Relaxed structures from a DFT study of an adlayer of CH3 on Al-terminated Al3Ta(110)

They can include metastable forms and reference structures, such as a clean host or a free molecule. Learned potentials proposed many of the starting structures, and made any amorphous part.

A slab (Al66CH3Ta18), relaxed in rev-vdW-DF2 with the first 48 atoms held:
88
Lattice="10.8783 0 0 -2.7196 12.8247 0 0 0 25" pbc="T T F"
Al 1.36 2.138 6
Al 4.079 2.138 6
Al 6.799 2.138 6
Al 9.518 2.138 6
Al -1.36 6.412 6
Al 1.36 6.412 6
Al 4.079 6.412 6
Al 6.799 6.412 6
Al -1.36 10.687 6
Al 1.36 10.687 6
Al 4.079 10.687 6
Al 6.799 10.687 6
Al 0 0 7.36
Ta 2.72 0 7.36
Al 5.439 0 7.36
Ta 8.159 0 7.36
Ta 0 4.275 7.36
Al 2.72 4.275 7.36
Ta 5.439 4.275 7.36
Al 8.159 4.275 7.36
Al 0 8.55 7.36
Ta 2.72 8.55 7.36
Al 5.439 8.55 7.36
Ta 8.159 8.55 7.36
Al 1.36 2.138 8.72
Al 4.079 2.138 8.72
Al 6.799 2.138 8.72
Al 9.518 2.138 8.72
Al -1.36 6.412 8.72
Al 1.36 6.412 8.72
Al 4.079 6.412 8.72
Al 6.799 6.412 8.72
Al -1.36 10.687 8.72
Al 1.36 10.687 8.72
Al 4.079 10.687 8.72
Al 6.799 10.687 8.72
Ta 0 0 10.079
Al 2.72 0 10.079
Ta 5.439 0 10.079
Al 8.159 0 10.079
Al 0 4.275 10.079
Ta 2.72 4.275 10.079
Al 5.439 4.275 10.079
Ta 8.159 4.275 10.079
Ta 0 8.55 10.079
Al 2.72 8.55 10.079
Ta 5.439 8.55 10.079
Al 8.159 8.55 10.079
Al 1.362 2.142 11.41
Al 4.084 2.136 11.413
Al 6.799 2.131 11.413
Al 9.521 2.138 11.414
Al 1.357 6.412 11.414
Al 4.079 6.419 11.413
Al 6.795 6.414 11.413
Al 9.516 6.408 11.409
Al -1.359 10.687 11.408
Al 1.362 10.682 11.39
Al 6.797 10.692 11.39
Al 4.079 10.687 11.492
Ta 0 4.275 12.788
Ta 5.439 4.275 12.796
Ta 2.698 8.555 12.773
Ta 8.15 8.551 12.786
Ta 0.009 12.823 12.787
Ta 5.46 12.821 12.773
Al 0.014 0.012 12.986
Al 2.72 4.279 13.003
Al 8.159 4.271 13.003
Al -0.014 8.537 12.985
Al 5.415 8.603 13.023
Al 2.744 12.773 13.019
Al 4.087 2.131 14.047
Al 9.519 2.126 14.049
Al 1.36 6.424 14.049
Al 6.791 6.419 14.047
Al -1.36 10.687 14.045
Al 1.342 10.654 14.009
Al 6.818 10.718 14.009
Al 1.364 2.137 14.051
Al 6.81 2.121 14.052
Al 4.068 6.429 14.051
Al 9.515 6.412 14.051
Al 4.083 10.693 14.369
C 4.045 10.68 16.373
H 3.956 9.645 16.742
H 4.947 11.134 16.814
H 3.175 11.243 16.753

A slab (Al66CH3Ta18), relaxed in rev-vdW-DF2 with the first 48 atoms held:
88
Lattice="10.8783 0 0 -2.7196 12.8247 0 0 0 25" pbc="T T F"
Al 1.36 2.138 6
Al 4.079 2.138 6
Al 6.799 2.138 6
Al 9.518 2.138 6
Al -1.36 6.412 6
Al 1.36 6.412 6
Al 4.079 6.412 6
Al 6.799 6.412 6
Al -1.36 10.687 6
Al 1.36 10.687 6
Al 4.079 10.687 6
Al 6.799 10.687 6
Al 0 0 7.36
Ta 2.72 0 7.36
Al 5.439 0 7.36
Ta 8.159 0 7.36
Ta 0 4.275 7.36
Al 2.72 4.275 7.36
Ta 5.439 4.275 7.36
Al 8.159 4.275 7.36
Al 0 8.55 7.36
Ta 2.72 8.55 7.36
Al 5.439 8.55 7.36
Ta 8.159 8.55 7.36
Al 1.36 2.138 8.72
Al 4.079 2.138 8.72
Al 6.799 2.138 8.72
Al 9.518 2.138 8.72
Al -1.36 6.412 8.72
Al 1.36 6.412 8.72
Al 4.079 6.412 8.72
Al 6.799 6.412 8.72
Al -1.36 10.687 8.72
Al 1.36 10.687 8.72
Al 4.079 10.687 8.72
Al 6.799 10.687 8.72
Ta 0 0 10.079
Al 2.72 0 10.079
Ta 5.439 0 10.079
Al 8.159 0 10.079
Al 0 4.275 10.079
Ta 2.72 4.275 10.079
Al 5.439 4.275 10.079
Ta 8.159 4.275 10.079
Ta 0 8.55 10.079
Al 2.72 8.55 10.079
Ta 5.439 8.55 10.079
Al 8.159 8.55 10.079
Al 1.36 2.131 11.413
Al 4.082 2.138 11.414
Al 6.801 2.142 11.409
Al 9.523 2.136 11.413
Al -1.36 6.418 11.413
Al 1.355 6.414 11.414
Al 4.077 6.408 11.41
Al 6.796 6.411 11.414
Al 1.357 10.692 11.39
Al 4.079 10.687 11.408
Al 6.801 10.682 11.391
Al -1.36 10.687 11.492
Ta 8.167 -0.001 12.787
Ta 0 4.275 12.797
Ta 5.439 4.275 12.788
Ta 2.711 8.552 12.787
Ta 8.138 8.554 12.773
Ta 0.021 12.819 12.773
Al 5.453 0.012 12.986
Al 2.719 4.271 13.003
Al 8.159 4.279 13.003
Al 5.425 8.538 12.986
Al -0.024 8.6 13.016
Al -2.695 12.771 13.026
Al 4.079 2.125 14.05
Al 9.527 2.131 14.047
Al 1.353 6.419 14.048
Al 6.798 6.424 14.049
Al 1.377 10.72 14.009
Al 4.08 10.687 14.045
Al 6.779 10.656 14.01
Al 1.371 2.121 14.051
Al 6.802 2.138 14.051
Al 4.076 6.412 14.051
Al 9.507 6.429 14.052
Al -1.365 10.676 14.369
C -1.308 10.668 16.373
H -0.48 10.035 16.736
H 8.641 10.276 16.817
H -1.14 11.688 16.755

A slab (Al66CH3Ta18), relaxed in rev-vdW-DF2 with the first 48 atoms held:
88
Lattice="10.8783 0 0 -2.7196 12.8247 0 0 0 25" pbc="T T F"
Al 1.36 2.138 6
Al 4.079 2.138 6
Al 6.799 2.138 6
Al 9.518 2.138 6
Al -1.36 6.412 6
Al 1.36 6.412 6
Al 4.079 6.412 6
Al 6.799 6.412 6
Al -1.36 10.687 6
Al 1.36 10.687 6
Al 4.079 10.687 6
Al 6.799 10.687 6
Al 0 0 7.36
Ta 2.72 0 7.36
Al 5.439 0 7.36
Ta 8.159 0 7.36
Ta 0 4.275 7.36
Al 2.72 4.275 7.36
Ta 5.439 4.275 7.36
Al 8.159 4.275 7.36
Al 0 8.55 7.36
Ta 2.72 8.55 7.36
Al 5.439 8.55 7.36
Ta 8.159 8.55 7.36
Al 1.36 2.138 8.72
Al 4.079 2.138 8.72
Al 6.799 2.138 8.72
Al 9.518 2.138 8.72
Al -1.36 6.412 8.72
Al 1.36 6.412 8.72
Al 4.079 6.412 8.72
Al 6.799 6.412 8.72
Al -1.36 10.687 8.72
Al 1.36 10.687 8.72
Al 4.079 10.687 8.72
Al 6.799 10.687 8.72
Ta 0 0 10.079
Al 2.72 0 10.079
Ta 5.439 0 10.079
Al 8.159 0 10.079
Al 0 4.275 10.079
Ta 2.72 4.275 10.079
Al 5.439 4.275 10.079
Ta 8.159 4.275 10.079
Ta 0 8.55 10.079
Al 2.72 8.55 10.079
Ta 5.439 8.55 10.079
Al 8.159 8.55 10.079
Al 1.359 2.144 11.413
Al 4.075 2.139 11.413
Al 6.796 2.133 11.41
Al 9.515 2.136 11.414
Al -1.357 6.407 11.39
Al 4.077 6.417 11.391
Al 6.799 6.412 11.408
Al -1.356 10.685 11.413
Al 1.36 10.681 11.413
Al 4.082 10.688 11.414
Al 6.801 10.692 11.409
Al 1.36 6.412 11.492
Ta 2.719 0 12.796
Ta 8.158 0 12.788
Ta -0.022 4.279 12.773
Ta 5.43 4.277 12.787
Ta 2.74 8.545 12.773
Ta 8.167 8.549 12.787
Al 0 0.004 13.004
Al 2.695 4.327 13.019
Al 8.144 4.262 12.986
Al 0.024 8.498 13.023
Al 5.453 8.562 12.986
Al 2.719 12.821 13.003
Al 4.071 2.144 14.047
Al 9.518 2.149 14.049
Al 4.096 6.444 14.011
Al 6.798 6.412 14.045
Al 9.498 6.38 14.008
Al -1.352 10.681 14.047
Al 4.079 10.676 14.049
Al 6.795 2.137 14.051
Al 1.348 2.155 14.051
Al 1.37 10.672 14.051
Al 6.802 10.687 14.051
Al 1.355 6.41 14.37
C 1.381 6.398 16.374
H 2.007 5.565 16.736
H 0.377 6.259 16.808
H 1.802 7.337 16.768

A slab (Al66C4H12Ta18), relaxed in rev-vdW-DF2 with the first 48 atoms held:
100
Lattice="10.8783 0 0 -2.7196 12.8247 0 0 0 25" pbc="T T F"
Al 1.36 2.138 6
Al 4.079 2.138 6
Al 6.799 2.138 6
Al 9.518 2.138 6
Al -1.36 6.412 6
Al 1.36 6.412 6
Al 4.079 6.412 6
Al 6.799 6.412 6
Al -1.36 10.687 6
Al 1.36 10.687 6
Al 4.079 10.687 6
Al 6.799 10.687 6
Al 0 0 7.36
Ta 2.72 0 7.36
Al 5.439 0 7.36
Ta 8.159 0 7.36
Ta 0 4.275 7.36
Al 2.72 4.275 7.36
Ta 5.439 4.275 7.36
Al 8.159 4.275 7.36
Al 0 8.55 7.36
Ta 2.72 8.55 7.36
Al 5.439 8.55 7.36
Ta 8.159 8.55 7.36
Al 1.36 2.138 8.72
Al 4.079 2.138 8.72
Al 6.799 2.138 8.72
Al 9.518 2.138 8.72
Al -1.36 6.412 8.72
Al 1.36 6.412 8.72
Al 4.079 6.412 8.72
Al 6.799 6.412 8.72
Al -1.36 10.687 8.72
Al 1.36 10.687 8.72
Al 4.079 10.687 8.72
Al 6.799 10.687 8.72
Ta 0 0 10.079
Al 2.72 0 10.079
Ta 5.439 0 10.079
Al 8.159 0 10.079
Al 0 4.275 10.079
Ta 2.72 4.275 10.079
Al 5.439 4.275 10.079
Ta 8.159 4.275 10.079
Ta 0 8.55 10.079
Al 2.72 8.55 10.079
Ta 5.439 8.55 10.079
Al 8.159 8.55 10.079
Al 1.366 2.129 11.398
Al 6.801 2.143 11.387
Al 9.523 2.147 11.412
Al 1.363 6.416 11.386
Al 4.08 6.399 11.412
Al 6.806 6.413 11.395
Al 4.072 10.688 11.377
Al 6.792 10.682 11.38
Al 4.083 2.126 11.496
Al -1.346 6.434 11.497
Al -1.372 10.688 11.477
Al 1.356 10.693 11.477
Ta 8.118 8.556 12.74
Ta -0.023 12.813 12.734
Ta 8.151 0.007 12.779
Ta 0.033 4.289 12.775
Ta 5.472 4.26 12.774
Ta 2.731 8.55 12.765
Al 5.408 0.019 12.98
Al 2.76 4.202 13.027
Al 8.2 4.348 13.008
Al 5.426 8.525 12.959
Al 8.157 12.774 12.987
Al -0.024 8.636 13.05
Al 1.357 2.087 14.008
Al 6.831 2.172 14.003
Al 9.549 2.154 14.049
Al 1.399 6.404 13.994
Al 4.094 6.405 14.05
Al 6.786 6.444 14.011
Al 6.772 10.645 13.992
Al 4.09 10.661 13.99
Al -1.411 10.726 14.345
Al 1.37 10.791 14.334
Al 4.07 2.085 14.373
Al -1.354 6.465 14.363
C -1.638 10.796 16.341
C 1.728 10.834 16.312
C 4.218 2.027 16.37
C -1.226 6.541 16.36
H 2.78 11.071 16.545
H 8.181 10.719 16.639
H 5.099 1.448 16.696
H -0.221 6.826 16.712
H 1.518 9.842 16.745
H 3.333 1.559 16.828
H 4.325 3.048 16.77
H 9.433 5.545 16.779
H 8.933 7.264 16.776
H -1.111 9.95 16.814
H 1.101 11.583 16.818
H -1.234 11.731 16.758

A slab (Al66C4H12Ta18), relaxed in rev-vdW-DF2 with the first 48 atoms held:
100
Lattice="10.8783 0 0 -2.7196 12.8247 0 0 0 25" pbc="T T F"
Al 1.36 2.138 6
Al 4.079 2.138 6
Al 6.799 2.138 6
Al 9.518 2.138 6
Al -1.36 6.412 6
Al 1.36 6.412 6
Al 4.079 6.412 6
Al 6.799 6.412 6
Al -1.36 10.687 6
Al 1.36 10.687 6
Al 4.079 10.687 6
Al 6.799 10.687 6
Al 0 0 7.36
Ta 2.72 0 7.36
Al 5.439 0 7.36
Ta 8.159 0 7.36
Ta 0 4.275 7.36
Al 2.72 4.275 7.36
Ta 5.439 4.275 7.36
Al 8.159 4.275 7.36
Al 0 8.55 7.36
Ta 2.72 8.55 7.36
Al 5.439 8.55 7.36
Ta 8.159 8.55 7.36
Al 1.36 2.138 8.72
Al 4.079 2.138 8.72
Al 6.799 2.138 8.72
Al 9.518 2.138 8.72
Al -1.36 6.412 8.72
Al 1.36 6.412 8.72
Al 4.079 6.412 8.72
Al 6.799 6.412 8.72
Al -1.36 10.687 8.72
Al 1.36 10.687 8.72
Al 4.079 10.687 8.72
Al 6.799 10.687 8.72
Ta 0 0 10.079
Al 2.72 0 10.079
Ta 5.439 0 10.079
Al 8.159 0 10.079
Al 0 4.275 10.079
Ta 2.72 4.275 10.079
Al 5.439 4.275 10.079
Ta 8.159 4.275 10.079
Ta 0 8.55 10.079
Al 2.72 8.55 10.079
Ta 5.439 8.55 10.079
Al 8.159 8.55 10.079
Al 1.352 2.138 11.37
Al 6.791 2.138 11.37
Al -1.347 6.411 11.416
Al 1.373 6.413 11.416
Al 4.092 6.411 11.416
Al 6.813 6.413 11.416
Al -1.369 10.687 11.37
Al 4.071 10.687 11.37
Al 4.075 2.136 11.491
Al 9.514 2.136 11.491
Al 1.355 10.689 11.491
Al 6.794 10.689 11.491
Ta 2.656 0 12.735
Ta 8.095 0.001 12.735
Ta 0.033 4.273 12.774
Ta 5.472 4.272 12.774
Ta 2.751 8.551 12.773
Ta 8.19 8.551 12.773
Al 5.366 0 12.989
Al 10.805 0 12.991
Al 2.76 4.233 13.013
Al 8.199 4.234 13.012
Al 0.039 8.592 13.014
Al 5.479 8.591 13.014
Al 1.354 2.121 13.962
Al 6.793 2.121 13.962
Al -1.331 6.41 14.05
Al 1.387 6.413 14.049
Al 4.108 6.41 14.05
Al 6.826 6.413 14.049
Al -1.369 10.705 13.962
Al 4.07 10.705 13.961
Al 4.064 2.087 14.375
Al 9.504 2.089 14.375
Al 1.34 10.735 14.376
Al 6.779 10.734 14.376
C 4.168 2.053 16.374
C 9.59 2.065 16.375
C 1.441 10.758 16.375
C 6.877 10.758 16.375
H 5.16 1.732 16.734
H -0.282 1.815 16.75
H 2.322 11.321 16.726
H 7.727 11.369 16.724
H 8.883 1.334 16.796
H 3.419 1.369 16.802
H 3.99 3.066 16.771
H 9.336 3.065 16.766
H 1.529 9.73 16.76
H 7.021 9.736 16.761
H 0.552 11.228 16.823
H 5.965 11.179 16.824

A slab (Al66C4H12Ta18), relaxed in rev-vdW-DF2 with the first 48 atoms held:
100
Lattice="10.8783 0 0 -2.7196 12.8247 0 0 0 25" pbc="T T F"
Al 1.36 2.138 6
Al 4.079 2.138 6
Al 6.799 2.138 6
Al 9.518 2.138 6
Al -1.36 6.412 6
Al 1.36 6.412 6
Al 4.079 6.412 6
Al 6.799 6.412 6
Al -1.36 10.687 6
Al 1.36 10.687 6
Al 4.079 10.687 6
Al 6.799 10.687 6
Al 0 0 7.36
Ta 2.72 0 7.36
Al 5.439 0 7.36
Ta 8.159 0 7.36
Ta 0 4.275 7.36
Al 2.72 4.275 7.36
Ta 5.439 4.275 7.36
Al 8.159 4.275 7.36
Al 0 8.55 7.36
Ta 2.72 8.55 7.36
Al 5.439 8.55 7.36
Ta 8.159 8.55 7.36
Al 1.36 2.138 8.72
Al 4.079 2.138 8.72
Al 6.799 2.138 8.72
Al 9.518 2.138 8.72
Al -1.36 6.412 8.72
Al 1.36 6.412 8.72
Al 4.079 6.412 8.72
Al 6.799 6.412 8.72
Al -1.36 10.687 8.72
Al 1.36 10.687 8.72
Al 4.079 10.687 8.72
Al 6.799 10.687 8.72
Ta 0 0 10.079
Al 2.72 0 10.079
Ta 5.439 0 10.079
Al 8.159 0 10.079
Al 0 4.275 10.079
Ta 2.72 4.275 10.079
Al 5.439 4.275 10.079
Ta 8.159 4.275 10.079
Ta 0 8.55 10.079
Al 2.72 8.55 10.079
Ta 5.439 8.55 10.079
Al 8.159 8.55 10.079
Al 1.349 2.139 11.39
Al 4.072 2.135 11.412
Al 6.788 2.139 11.391
Al -1.349 6.412 11.391
Al 1.368 6.415 11.411
Al 4.091 6.411 11.39
Al -1.362 10.688 11.37
Al 4.081 10.686 11.37
Al 9.506 2.142 11.495
Al 6.81 6.409 11.494
Al 1.36 10.687 11.481
Al 6.799 10.687 11.503
Ta 8.103 0.006 12.748
Ta 8.213 8.544 12.749
Ta 0.016 4.277 12.774
Ta 5.424 4.274 12.775
Ta 2.758 8.552 12.761
Ta -0.038 12.823 12.76
Al 10.818 0.007 13.019
Al 2.72 4.275 12.976
Al 8.159 4.277 13.016
Al 5.5 8.547 13.019
Al 0.053 8.599 12.995
Al 2.667 12.779 12.989
Al 1.366 2.149 14.005
Al 4.058 2.129 14.049
Al 6.755 2.106 14.003
Al -1.313 6.442 14.002
Al 1.382 6.422 14.048
Al 4.075 6.399 14.006
Al -1.378 10.678 13.961
Al 4.092 10.694 13.96
Al 9.497 2.113 14.371
Al 6.829 6.451 14.371
Al 1.355 10.696 14.359
Al 6.794 10.698 14.392
C 9.438 2.18 16.371
C 6.795 6.38 16.373
C 1.397 10.691 16.359
C 6.837 10.691 16.393
H 8.678 2.909 16.702
H 6.656 5.341 16.713
H 1.489 9.659 16.734
H 2.268 11.257 16.732
H 9.161 1.195 16.779
H -0.48 2.487 16.813
H 7.716 6.779 16.823
H 5.952 6.973 16.766
H 7.028 9.672 16.765
H 0.496 11.146 16.798
H 5.898 11.057 16.837
H 7.651 11.339 16.764

A slab (Al66C4H12Ta18), relaxed in rev-vdW-DF2 with the first 48 atoms held:
100
Lattice="10.8783 0 0 -2.7196 12.8247 0 0 0 25" pbc="T T F"
Al 1.36 2.138 6
Al 4.079 2.138 6
Al 6.799 2.138 6
Al 9.518 2.138 6
Al -1.36 6.412 6
Al 1.36 6.412 6
Al 4.079 6.412 6
Al 6.799 6.412 6
Al -1.36 10.687 6
Al 1.36 10.687 6
Al 4.079 10.687 6
Al 6.799 10.687 6
Al 0 0 7.36
Ta 2.72 0 7.36
Al 5.439 0 7.36
Ta 8.159 0 7.36
Ta 0 4.275 7.36
Al 2.72 4.275 7.36
Ta 5.439 4.275 7.36
Al 8.159 4.275 7.36
Al 0 8.55 7.36
Ta 2.72 8.55 7.36
Al 5.439 8.55 7.36
Ta 8.159 8.55 7.36
Al 1.36 2.138 8.72
Al 4.079 2.138 8.72
Al 6.799 2.138 8.72
Al 9.518 2.138 8.72
Al -1.36 6.412 8.72
Al 1.36 6.412 8.72
Al 4.079 6.412 8.72
Al 6.799 6.412 8.72
Al -1.36 10.687 8.72
Al 1.36 10.687 8.72
Al 4.079 10.687 8.72
Al 6.799 10.687 8.72
Ta 0 0 10.079
Al 2.72 0 10.079
Ta 5.439 0 10.079
Al 8.159 0 10.079
Al 0 4.275 10.079
Ta 2.72 4.275 10.079
Al 5.439 4.275 10.079
Ta 8.159 4.275 10.079
Ta 0 8.55 10.079
Al 2.72 8.55 10.079
Ta 5.439 8.55 10.079
Al 8.159 8.55 10.079
Al 1.36 2.137 11.375
Al 6.799 2.137 11.366
Al 1.372 6.413 11.391
Al 4.087 6.407 11.411
Al 6.811 6.414 11.39
Al -1.372 10.686 11.39
Al 4.068 10.686 11.39
Al 6.791 10.692 11.411
Al 4.081 2.124 11.492
Al 9.516 2.151 11.492
Al -1.348 6.419 11.493
Al 1.348 10.681 11.493
Ta 0.054 4.289 12.746
Ta -0.054 12.81 12.746
Ta 8.119 0.011 12.766
Ta 5.479 4.264 12.766
Ta 2.738 8.547 12.773
Ta 8.141 8.553 12.773
Al 10.826 0.056 13.005
Al 2.773 4.22 13.005
Al 8.22 4.289 13.008
Al 0 8.549 13.011
Al 5.439 8.55 12.976
Al 2.659 12.81 13.009
Al 1.36 2.137 13.965
Al 6.799 2.138 13.957
Al 1.408 6.381 14.003
Al 4.1 6.403 14.049
Al 6.79 6.424 14.005
Al -1.408 10.719 14.002
Al 4.089 10.677 14.005
Al 6.779 10.697 14.049
Al 4.062 2.097 14.373
Al 9.536 2.178 14.374
Al -1.336 6.387 14.368
Al 1.336 10.709 14.368
C 4.174 2.082 16.372
C 9.425 2.196 16.372
C -1.284 6.456 16.369
C 1.282 10.642 16.369
H 5.068 1.538 16.721
H 8.546 2.766 16.719
H -0.532 7.192 16.701
H 0.422 10.041 16.712
H 9.324 1.167 16.753
H 3.294 1.601 16.828
H -0.562 2.654 16.828
H 4.247 3.114 16.751
H -0.998 5.474 16.778
H 8.63 6.753 16.809
H 2.19 10.195 16.801
H 1.16 11.659 16.776

A slab (Al66C6H18Ta18), relaxed in rev-vdW-DF2 with the first 48 atoms held:
108
Lattice="10.8783 0 0 -2.7196 12.8247 0 0 0 25" pbc="T T F"
Al 1.36 2.138 6
Al 4.079 2.138 6
Al 6.799 2.138 6
Al 9.518 2.138 6
Al -1.36 6.412 6
Al 1.36 6.412 6
Al 4.079 6.412 6
Al 6.799 6.412 6
Al -1.36 10.687 6
Al 1.36 10.687 6
Al 4.079 10.687 6
Al 6.799 10.687 6
Al 0 0 7.36
Ta 2.72 0 7.36
Al 5.439 0 7.36
Ta 8.159 0 7.36
Ta 0 4.275 7.36
Al 2.72 4.275 7.36
Ta 5.439 4.275 7.36
Al 8.159 4.275 7.36
Al 0 8.55 7.36
Ta 2.72 8.55 7.36
Al 5.439 8.55 7.36
Ta 8.159 8.55 7.36
Al 1.36 2.138 8.72
Al 4.079 2.138 8.72
Al 6.799 2.138 8.72
Al 9.518 2.138 8.72
Al -1.36 6.412 8.72
Al 1.36 6.412 8.72
Al 4.079 6.412 8.72
Al 6.799 6.412 8.72
Al -1.36 10.687 8.72
Al 1.36 10.687 8.72
Al 4.079 10.687 8.72
Al 6.799 10.687 8.72
Ta 0 0 10.079
Al 2.72 0 10.079
Ta 5.439 0 10.079
Al 8.159 0 10.079
Al 0 4.275 10.079
Ta 2.72 4.275 10.079
Al 5.439 4.275 10.079
Ta 8.159 4.275 10.079
Ta 0 8.55 10.079
Al 2.72 8.55 10.079
Ta 5.439 8.55 10.079
Al 8.159 8.55 10.079
Al 1.355 2.141 11.366
Al 6.785 2.139 11.366
Al -1.341 6.415 11.378
Al 1.374 6.419 11.379
Al -1.369 10.689 11.371
Al 4.069 10.684 11.362
Al 4.072 2.14 11.499
Al 9.511 2.139 11.487
Al 4.091 6.404 11.477
Al 6.826 6.4 11.472
Al 1.355 10.698 11.49
Al 6.785 10.674 11.504
Ta 2.655 0.011 12.742
Ta 5.473 4.266 12.734
Ta 8.207 8.539 12.741
Ta 2.733 8.553 12.738
Ta 5.376 12.821 12.746
Ta 0.033 4.286 12.76
Al 5.362 0.006 13.014
Al 2.768 4.271 12.997
Al 8.189 4.273 12.973
Al 0.041 8.63 12.996
Al 8.082 12.82 13.017
Al 5.475 8.466 13.058
Al 6.775 2.147 13.948
Al 4.062 10.672 13.941
Al 1.351 2.128 13.955
Al -1.3 6.443 13.986
Al 1.375 6.453 13.984
Al -1.383 10.698 13.96
Al 4.082 6.339 14.322
Al 6.868 6.374 14.311
Al 9.499 2.113 14.356
Al 4.07 2.15 14.373
Al 1.33 10.734 14.369
Al 6.778 10.681 14.365
C 7.193 6.142 16.284
C 3.812 6.323 16.314
C 4.043 2.164 16.375
C 9.413 2.22 16.353
C 6.741 10.625 16.366
C 1.432 10.699 16.366
H 8.264 6.08 16.543
H 2.754 6.183 16.59
H 3.219 2.801 16.741
H 8.877 3.136 16.654
H 6.702 5.232 16.659
H 4.128 7.295 16.73
H 1.544 9.661 16.719
H 7.276 9.738 16.742
H 2.304 11.27 16.729
H 3.877 1.145 16.76
H 8.878 1.353 16.772
H -0.463 2.263 16.808
H 4.977 2.556 16.807
H 4.394 5.525 16.796
H 6.781 7.011 16.823
H 5.718 10.613 16.774
H 0.535 11.135 16.833
H 7.241 11.524 16.766

A slab (Al66C6H18Ta18), relaxed in rev-vdW-DF2 with the first 48 atoms held:
108
Lattice="10.8783 0 0 -2.7196 12.8247 0 0 0 25" pbc="T T F"
Al 1.36 2.138 6
Al 4.079 2.138 6
Al 6.799 2.138 6
Al 9.518 2.138 6
Al -1.36 6.412 6
Al 1.36 6.412 6
Al 4.079 6.412 6
Al 6.799 6.412 6
Al -1.36 10.687 6
Al 1.36 10.687 6
Al 4.079 10.687 6
Al 6.799 10.687 6
Al 0 0 7.36
Ta 2.72 0 7.36
Al 5.439 0 7.36
Ta 8.159 0 7.36
Ta 0 4.275 7.36
Al 2.72 4.275 7.36
Ta 5.439 4.275 7.36
Al 8.159 4.275 7.36
Al 0 8.55 7.36
Ta 2.72 8.55 7.36
Al 5.439 8.55 7.36
Ta 8.159 8.55 7.36
Al 1.36 2.138 8.72
Al 4.079 2.138 8.72
Al 6.799 2.138 8.72
Al 9.518 2.138 8.72
Al -1.36 6.412 8.72
Al 1.36 6.412 8.72
Al 4.079 6.412 8.72
Al 6.799 6.412 8.72
Al -1.36 10.687 8.72
Al 1.36 10.687 8.72
Al 4.079 10.687 8.72
Al 6.799 10.687 8.72
Ta 0 0 10.079
Al 2.72 0 10.079
Ta 5.439 0 10.079
Al 8.159 0 10.079
Al 0 4.275 10.079
Ta 2.72 4.275 10.079
Al 5.439 4.275 10.079
Ta 8.159 4.275 10.079
Ta 0 8.55 10.079
Al 2.72 8.55 10.079
Ta 5.439 8.55 10.079
Al 8.159 8.55 10.079
Al 1.377 2.134 11.364
Al 6.816 2.133 11.363
Al 1.359 6.413 11.368
Al 6.798 6.412 11.369
Al 1.343 10.691 11.364
Al 6.783 10.692 11.364
Al 4.098 2.133 11.495
Al 9.536 2.134 11.495
Al -1.361 6.412 11.496
Al 4.078 6.412 11.496
Al -1.377 10.691 11.494
Al 4.063 10.691 11.494
Ta 2.719 -0.001 12.745
Ta 8.158 0 12.745
Ta 0.064 4.27 12.742
Ta 5.503 4.268 12.743
Ta 2.656 8.555 12.743
Ta 8.095 8.555 12.742
Al 2.797 4.282 13.017
Al 8.236 4.284 13.015
Al -0.077 8.538 13.015
Al 5.362 8.537 13.018
Al 2.719 12.821 12.998
Al 8.158 12.823 13.002
Al 1.363 6.411 13.948
Al 6.801 6.411 13.949
Al 1.397 2.137 13.953
Al 6.836 2.137 13.952
Al 1.318 10.685 13.954
Al 6.757 10.685 13.952
Al 4.116 2.164 14.354
Al 9.558 2.173 14.354
Al -1.357 6.415 14.379
Al 4.083 6.409 14.379
Al -1.405 10.655 14.354
Al 4.035 10.654 14.354
C 4.192 2.029 16.351
C 9.589 2.039 16.353
C 4.049 6.409 16.379
C 9.507 6.412 16.379
C -1.411 10.773 16.354
C 4.032 10.78 16.353
H 9.911 1.026 16.648
H 4.799 1.154 16.642
H 9.014 5.494 16.745
H 3.409 5.588 16.744
H -1.043 11.757 16.685
H 4.373 11.775 16.678
H 3.194 1.896 16.798
H 8.591 2.205 16.789
H 10.282 2.77 16.798
H 4.654 2.929 16.788
H 5.049 6.261 16.817
H -0.355 6.427 16.805
H 8.955 7.279 16.772
H 3.639 7.357 16.76
H -0.741 10.001 16.771
H 4.725 10.03 16.772
H 3.039 10.588 16.79
H 8.469 10.606 16.786
